Relaxed surfaces of MoB2O6 (C2)

Miller indices refer to the conventional cell with roughly a = 27.1 Å, b = 8.6 Å, c = 5.4 Å, beta = 126.1°. A slab's termination, or an adsorbate's site, needn't be the most stable one. Unless it was free, the lattice is the bulk crystal's, which may come from another functional.

A (100) slab (8 B, 4 Mo and 24 O atoms), relaxed in r2SCAN:
36
Lattice="5.3915 0 0 0 8.578 0 0 0 27.0828" pbc="T T F"
O 4.466 1.359 6.962
Mo 4.454 1.352 8.633
O 5.133 3.09 9.044
O 5.001 8.08 8.993
O 2.824 1.385 9.119
B 0.465 3.74 9.98
O 0.455 5.114 9.997
B 0.36 8.195 10.105
O 0.385 0.969 10.504
O 1.013 7.273 10.831
O 1.244 3.108 10.936
B 0.806 5.933 11.02
B 1.268 1.776 11.198
O 2.043 1.289 12.193
O 0.961 5.501 12.31
O 4.374 3.392 12.783
O 3.974 7.848 12.804
Mo 2.827 0.265 13.541
Mo 0.132 4.378 13.541
O 1.281 3.392 14.3
O 1.681 7.848 14.279
O 4.694 5.501 14.773
O 3.611 1.289 14.89
B 4.387 1.776 15.885
O 4.411 3.108 16.147
B 4.848 5.933 16.063
O 4.642 7.273 16.252
O 5.27 0.969 16.579
B 5.295 8.195 16.978
B 5.19 3.74 17.102
O 5.199 5.114 17.086
O 2.831 1.385 17.964
O 0.522 3.09 18.039
O 0.654 8.08 18.09
Mo 1.201 1.352 18.45
O 1.189 1.359 20.121
